Relaxed surfaces of SiO2 (C2/c)

Miller indices refer to the conventional cell with roughly a = 13.8 Å, b = 4.9 Å, c = 8.7 Å, beta = 129.1°. A slab's termination, or an adsorbate's site, needn't be the most stable one. Unless it was free, the lattice is the bulk crystal's, which may come from another functional.

A (110) slab (36 O and 18 Si atoms), relaxed in r2SCAN with the first 18 atoms held:
54
Lattice="7.3088 0 0 -2.1607 7.0114 0 0 0 26.2862" pbc="T T F"
Si 1.494 4.136 11.287
O 0.444 5.34 11.564
O 2.955 4.513 11.857
O 0.99 2.763 11.966
O 4.958 1.997 12.17
O 5.278 5.571 12.421
Si -0.486 5.886 12.762
O 1.878 0.468 12.905
Si 3.803 5.272 12.997
Si 1.123 1.844 13.289
O 3.048 6.648 13.382
Si 5.412 1.23 13.524
O -0.352 1.545 13.865
O -0.032 5.119 14.116
O 3.936 4.353 14.32
O 1.971 2.603 14.43
O 4.482 1.776 14.723
Si 3.432 2.98 14.999
O 1.973 4.132 7.136
Si 3.032 3.019 7.466
O 2.592 1.529 7.57
O 4.529 3.415 7.555
O 6.651 1.061 7.789
O -0.462 4.509 8.017
Si 1.067 4.756 8.366
O 1.396 6.309 8.516
Si 5.419 4.226 8.696
Si 7.017 0.213 9.02
Si 2.743 0.617 8.961
O 4.628 5.57 8.992
O 1.306 0.303 9.537
O 1.602 3.927 9.663
O 3.648 1.518 9.941
O 5.571 3.272 9.979
O 6.166 0.635 10.381
Si 5.124 1.83 10.577
Si -0.198 5.286 15.709
O -1.24 6.481 15.905
O -0.645 3.844 16.308
O 1.278 5.598 16.345
O 3.324 3.189 16.624
O 3.62 6.813 16.749
O 0.298 1.546 17.295
Si 2.183 6.499 17.325
Si -2.091 6.903 17.266
Si -0.493 2.89 17.59
O 3.53 0.807 17.77
Si 3.859 2.36 17.92
O 5.388 2.607 18.27
O -1.725 6.055 18.497
O 0.397 3.701 18.731
O 2.334 5.587 18.717
Si 1.894 4.097 18.82
O 2.953 2.984 19.151

A (31-1) slab (48 O and 24 Si atoms), relaxed in r2SCAN with the first 30 atoms held:
72
Lattice="7.3368 0 0 -3.5752 9.3001 0 0 0 27.1391" pbc="T T F"
O -1.415 6.241 11.172
O 0.271 8.294 11.154
O 4.972 3.813 11.512
Si 3.513 3.111 11.577
Si 1.734 7.778 11.595
O 2.349 4.213 11.753
O -2.183 8.589 12.062
Si 0.228 0.391 12.237
Si -1.568 5.024 12.219
O 2.53 8.989 12.303
O 1.58 6.561 12.642
O -0.106 4.508 12.661
O 3.442 2.057 12.796
Si 1.432 4.97 12.848
O 4.902 5.485 13.509
O 0.448 1.174 13.63
Si 3.918 1.689 14.291
O 1.907 4.603 14.343
O 3.769 0.098 14.497
O 5.455 2.151 14.478
O -0.756 6.97 14.837
Si -0.419 1.635 14.92
Si -2.215 6.268 14.902
O 3.958 7.37 15.077
O 3.001 2.446 15.386
Si 0.041 8.181 15.544
O 0.378 2.846 15.627
Si 1.837 3.548 15.562
O 6.765 0.418 15.967
O 1.504 7.665 15.985
O -1.976 8.269 6.819
O 3.16 6.006 7.618
O 4.045 3.259 7.855
Si -1.722 9.134 8.044
O 3.292 0.685 8.134
Si 4.16 4.819 8.201
O -1.583 5.235 8.151
O 0.745 1.05 8.42
Si 4.031 1.898 8.819
Si -0.259 4.853 8.879
O 0.907 5.879 8.992
Si 2.521 6.217 9.137
O 5.575 1.537 9.175
O 0.049 3.41 9.346
Si -0.197 1.748 9.466
O -1.751 8.235 9.475
O 3.543 5.07 9.708
O 3.284 2.294 10.212
O 2.536 7.418 10.202
Si -1.273 7.877 10.928
O 0.194 1.433 11.004
O 5.156 5.226 16.135
Si 3.048 8.083 16.211
O 2.065 4.365 16.928
O -0.762 8.541 16.937
O 1.807 1.589 17.431
Si -1.79 4.911 17.673
O 3.525 7.725 17.665
O 5.301 3.249 17.793
Si 2.829 0.442 18.002
O -0.225 5.122 17.964
O 4.442 0.78 18.147
Si 5.609 1.806 18.26
Si 1.319 4.761 18.321
O 4.605 5.609 18.719
Si 1.19 1.84 18.938
O -0.404 1.424 18.988
O 2.058 5.974 19.005
Si 3.497 6.825 19.095
O 1.305 3.4 19.284
O 2.19 0.653 19.521
O 3.75 7.691 20.32

A (40-3) slab (48 O and 24 Si atoms), relaxed in r2SCAN with the first 30 atoms held:
72
Lattice="4.8592 0 0 2.4296 16.6966 0 0 0 24.18" pbc="T T F"
O 4.526 4.199 9.88
Si 4.698 12.091 9.993
O 1.103 0.211 10.136
O 2.097 3.285 10.106
Si 1.202 4.637 10.114
O 5.636 10.818 10.33
O 4.082 1.848 11.054
O 3.757 12.455 11.248
Si 3.658 8.03 11.27
O 2.763 9.381 11.278
Si 0.161 0.576 11.391
O 1.327 5.393 11.534
O 5.192 8.467 11.504
Si 6.087 9.818 11.512
O 6.512 16 11.728
O 3.207 7.03 12.452
O 1.103 0.94 12.646
Si 3.631 13.211 12.668
O 4.526 14.563 12.676
Si 2.269 5.757 12.789
O 5.962 10.574 12.932
O 2.097 13.649 12.902
Si 6.061 15 12.911
O 3.207 4.485 13.126
O 4.082 12.212 13.85
O 1.327 6.122 14.044
Si 1.228 1.696 14.066
O 5.192 3.048 14.074
Si 5.02 10.939 14.187
O 2.763 2.134 14.3
O 0.877 3.134 6.73
O 3.395 10.336 6.764
O 5.827 10.308 7.027
O 2.701 7.752 7.146
O 5.309 12.883 7.166
Si 4.606 11.305 7.337
Si 2.225 9.36 7.422
O 0.659 0.48 7.532
Si 5.056 2.007 7.468
O 4.808 15.409 8.246
Si 5.748 14.091 8.265
O 2.367 14.796 8.372
O 3.786 2.116 8.456
Si 2.346 7.266 8.724
O 3.833 11.612 8.743
Si 3.392 16.045 8.661
O 1.681 8.787 8.913
O 1.599 5.823 8.997
O 5.613 13.372 9.699
O 3.557 7.271 9.828
Si 3.632 2.861 9.887
Si 3.657 3.472 14.293
O 6.162 15.759 14.352
O 4.105 9.658 14.481
O 0.831 0.51 15.183
O 3.179 14.243 15.267
O 5.886 11.418 15.437
Si 1.467 6.984 15.519
Si 2.513 15.764 15.456
O 3.503 4.217 15.724
O 2.492 8.234 15.808
O 4.91 7.621 15.934
Si 3.971 8.939 15.915
O 1.771 5.853 16.648
Si 2.232 4.326 16.712
Si 5.112 11.725 16.843
Si 2.635 13.669 16.758
O 4.409 10.146 17.015
O 7.017 15.278 17.034
O 3.892 12.721 17.153
O 1.553 3.199 17.45
O 6.323 12.694 17.416

A (210) slab (72 O and 36 Si atoms), relaxed in r2SCAN with the first 52 atoms held:
108
Lattice="8.6985 0 0 0.0471 14.4798 0 0 0 26.9471" pbc="T T F"
O 4.108 7.267 10.801
O 1.489 2.809 10.96
Si 0.084 2.024 11.062
O 1.037 5.422 11.13
Si 0.108 9.282 11.082
O 7.186 13.367 11.233
O 8.457 7.714 11.295
O 1.061 12.812 11.297
O 3.265 4.408 12.048
O 5.838 3.852 12.112
O 4.567 9.506 12.05
O 3.289 11.798 12.215
Si 4.194 0.716 12.283
Si 4.218 7.938 12.263
O 2.836 14.41 12.385
O 0.218 9.953 12.544
Si 2.175 12.937 12.454
O 8.433 1.657 12.602
Si 6.524 13.153 12.692
O 5.862 11.68 12.761
Si 4.434 3.673 12.883
Si 4.457 10.895 12.863
O 5.41 14.292 12.931
O 2.813 7.758 13.034
O 4.084 2.104 13.096
O 5.386 7.203 13.098
O 7.638 13.278 13.85
O 0.194 3.897 13.851
O 1.513 12.723 13.913
O 7.614 6.189 14.016
Si 8.544 2.329 14.064
Si 8.567 9.586 14.084
O 7.162 8.801 14.186
O 4.544 4.344 14.345
Si 6.5 7.328 14.255
O 4.108 10.528 14.403
Si 2.151 7.544 14.493
O 1.489 6.071 14.562
Si 0.084 5.286 14.664
O 1.037 8.683 14.732
Si 0.108 12.543 14.684
O 7.139 2.149 14.835
O 1.013 1.594 14.899
O 8.457 10.975 14.897
O 5.838 7.114 15.714
O 3.265 7.669 15.651
O 4.567 12.768 15.653
O 3.242 0.58 15.817
Si 4.194 3.977 15.885
Si 4.218 11.199 15.865
O 2.789 3.192 15.987
O 0.218 13.215 16.146
O 4.014 4.051 7.059
O 7.007 10.692 7.922
O 0.878 10.229 7.966
Si 8.459 11.417 7.995
O 4.573 6.303 8.433
Si 4.179 4.67 8.463
O 2.937 8.386 8.579
Si 2.134 9.738 8.894
O 3.138 10.983 8.867
O 5.481 8.755 9.067
O 8.542 12.621 9.057
Si 4.273 7.639 9.21
Si 6.308 10.103 9.284
O 5.36 4.018 9.426
O 2.817 4.616 9.434
Si 4.053 12.086 9.56
O 3.661 13.523 9.762
O 5.436 11.338 9.877
O 0.144 0.619 10.227
O 7.564 9.896 10.285
O 7.646 2.975 10.411
O 1.508 9.515 10.371
Si 8.591 13.534 10.448
Si 6.389 3.955 10.606
O 7.06 5.525 10.664
Si 2.214 4.242 10.847
O 4.671 1.232 10.866
Si 8.386 6.157 11.148
Si 4.638 14.324 15.799
Si 2.065 1.76 16.1
O 8.306 4.769 16.081
O 5.917 0.476 16.284
Si 6.588 2.046 16.341
O 5.331 3.026 16.536
Si 4.433 6.947 16.499
O 2.817 10.966 16.576
O 4.134 5.383 16.72
O 5.46 10.585 16.663
O 7.588 9.143 17.07
O 0.664 6.958 17.185
Si 0.272 8.396 17.387
O 1.461 1.385 17.513
O 7.617 1.984 17.521
Si 6.716 10.378 17.663
Si 0.052 12.842 17.737
O 4.482 7.86 17.89
O 7.543 11.726 17.88
O 1.188 9.498 18.08
Si 2.192 10.743 18.053
O 1.389 12.095 18.368
Si 0.1 1.332 18.484
O 8.451 14.178 18.514
Si 4.565 9.065 18.952
O 6.018 9.789 19.025
O 3.448 10.252 18.981
O 0.264 1.95 19.888

A (110) slab (60 O and 30 Si atoms), relaxed in r2SCAN with the first 36 atoms held:
90
Lattice="7.3088 0 0 -2.1607 7.0114 0 0 0 35.1396" pbc="T T F"
Si 1.123 1.844 13.289
O 3.048 6.648 13.382
Si 5.412 1.23 13.524
O -0.352 1.545 13.865
O -0.032 5.119 14.116
O 3.936 4.353 14.32
O 1.971 2.603 14.43
O 4.482 1.776 14.723
Si 3.432 2.98 14.999
Si -0.122 5.322 15.713
O -1.171 6.526 15.99
O 1.34 5.699 16.283
O -0.625 3.949 16.393
O 3.342 3.183 16.597
O 3.663 6.757 16.848
Si 0.059 0.061 17.189
O 0.263 1.654 17.331
Si 2.188 6.458 17.423
Si -0.493 3.03 17.716
O 3.593 0.822 17.808
Si 3.797 2.416 17.951
O 5.341 2.731 18.292
O -1.647 6.305 18.543
O 2.321 5.539 18.747
O 0.356 3.789 18.856
O 2.866 2.962 19.149
Si 1.817 4.166 19.426
Si -1.737 6.508 20.14
O 6.683 0.7 20.417
O -0.276 6.885 20.71
O 5.068 5.135 20.819
O 1.727 4.369 21.024
O 4.208 0.932 21.274
Si 5.753 1.247 21.616
O 5.957 2.84 21.758
Si 2.734 0.632 21.85
O 1.874 4.174 7.138
O 2.537 1.586 7.647
Si 2.934 3.09 7.569
O 4.427 3.503 7.666
O 6.612 1.16 7.907
O -0.536 4.569 8.096
Si 1.004 4.801 8.392
O 1.347 6.35 8.56
Si 5.346 4.302 8.786
Si 2.711 0.662 9.023
Si 6.988 0.293 9.122
O 4.575 5.656 9.087
O 1.281 0.351 9.622
O 1.616 3.94 9.647
O 3.628 1.548 10.001
O 5.514 3.347 10.065
O 6.158 0.72 10.495
Si 5.085 1.897 10.649
Si 1.516 4.132 11.29
O 0.455 5.326 11.55
O 2.97 4.521 11.842
O 1.012 2.759 11.954
O 4.887 2.064 12.242
O 5.289 5.564 12.428
Si -0.479 5.886 12.757
O 1.882 0.467 12.902
Si 3.814 5.275 12.998
Si 5.19 4.213 22.142
O 1.974 2.009 22.238
Si 2.175 3.603 22.383
O 3.715 3.924 22.711
O 6.278 0.412 22.897
O 0.683 6.729 23.186
O -1.275 4.967 23.298
O 1.241 4.162 23.59
Si 0.18 5.356 23.849
Si 6.08 0.58 24.491
O 5.007 1.757 24.645
O 0.229 0.928 25.139
O 3.49 6.141 25.075
O 2.575 2.126 25.518
O 0.079 5.548 25.492
Si 4.177 2.184 26.018
Si 1.146 1.815 26.117
O 4.43 3.832 26.052
Si 3.658 5.186 26.354
O 0.348 3.139 26.58
Si 0.691 4.687 26.748
O 2.231 4.919 27.044
O 4.553 1.317 27.232
O 1.319 0.891 27.492
O 4.577 5.985 27.473
Si -1.238 6.398 27.571
O -0.179 5.315 28.001
